Relaxed point defects in Na2CdGe2Se6 (Cc)

Each is one defect in a periodic cell, named by the atoms that it adds and removes. Nearby atoms may have rearranged, and its site needn't be the most stable one. Unless it was free, the lattice is the bulk crystal's, which may come from another functional.

One interstitial O atom (Cd6Ge12Na12OSe36), relaxed in r2SCAN+rVV10 with the lattice free:
67
Lattice="-11.3196 -6.6398 0.0113 22.6435 -0.0064 0.093 5.7551 -0.1075 11.9596" pbc="T T T"
Na 7.541 -0.015 0.031
Na 3.894 -6.563 0.107
Ge 4.139 -1.84 0.138
Ge -3.315 -2.139 0.177
Ge 11.642 -1.873 0.182
Na 22.53 -0.053 0.167
Se 18.131 -0.103 0.825
Se -1.002 -6.643 0.922
Se 2.755 -0.01 0.856
Na 0.663 -4.129 1.594
Na 8.135 -3.991 1.644
Se 5.935 -2.014 1.611
Na 15.592 -4.036 1.711
Se -1.571 -2.281 1.7
Se 13.433 -2.056 1.652
Ge 17.438 -0.372 3.119
Se 4.073 -5.891 3.181
Ge 9.777 -0.356 3.223
Ge 2.244 -0.348 3.166
Se -3.602 -5.948 3.405
Se 11.502 -5.937 3.376
Cd 12.061 -3.367 3.507
Cd 4.606 -3.331 3.475
Cd -3.037 -3.396 3.602
Se 2.078 -2.55 3.859
Se 9.571 -2.55 3.896
Se 17.121 -2.513 3.896
Se -7.191 -5.794 4.132
Se 0.351 -5.807 4.184
Se 7.926 -5.773 4.171
Se 5.732 -2.894 5.839
Se 13.321 -2.813 5.773
Se -1.769 -2.869 5.864
Na 14.265 -0.081 5.901
Na 6.572 -0.103 6.105
Na 21.671 -0.076 6.056
Ge -0.558 -4.834 6.175
Ge 6.996 -4.826 6.172
Ge 14.537 -4.753 6.176
Se -1.931 -6.666 6.884
Se 13.142 -6.57 6.911
Na 3.067 -2.6 6.943
Se 17.025 -0.073 6.889
Na 10.939 -2.566 7.422
Se 1.254 -4.708 7.625
Se 8.805 -4.576 7.611
Se 16.311 -4.567 7.656
Na 18.577 -2.701 7.724
Ge 5.111 -6.379 9.216
Ge -2.437 -6.318 9.209
Ge 12.561 -6.124 9.188
Se 6.826 -0.755 9.324
Se 14.386 -0.813 9.294
Se 22.001 -0.835 9.369
Cd -0.032 -3.384 9.54
Cd 7.43 -3.308 9.498
Cd 14.862 -3.401 9.564
Se 12.257 -3.933 9.746
Se 4.984 -4.2 9.97
Se 20.055 -4.126 9.961
Se 3.367 -1.589 9.986
Se 10.76 -0.9 10.121
O 14.042 -6.519 10.155
Se 18.306 -0.947 10.175
Se 8.685 -3.903 11.756
Se 16.166 -3.934 11.802
Se 1.021 -4.067 11.876
